Relaxed structures: AuSn with Co on 2 of 10 Au sites and In on 4 of 10 Sn sites

The cell and atoms relaxed within their starting symmetry. The learned potential PET-MAD chose the sites of any additives.

The crystal (Au8Co2In4Sn6), relaxed in r2SCAN:
{"group": "P-1", "cell": {"a": 6.952, "b": 7.268, "c": 9.164, "alpha": 67.14, "beta": 87.1, "gamma": 89.36}, "sites": [["Au", "1b", 0, 0, 0.5], ["Au", "1h", 0.5, 0.5, 0.5], ["Au", "2i", 0.2052, 0.6175, 0.2877], ["Au", "2i", 0.3029, 0.891, 0.6957], ["Au", "2i", 0.4026, 0.2025, 0.0948], ["Co", "2i", 0.0973, 0.291, 0.9036], ["In", "2i", 0.1407, 0.5912, 0.6144], ["In", "2i", 0.3404, 0.2196, 0.3967], ["Sn", "2i", 0.0419, 0.9939, 0.1769], ["Sn", "2i", 0.2169, 0.5748, 0.9932], ["Sn", "2i", 0.422, 0.1912, 0.7974]]}
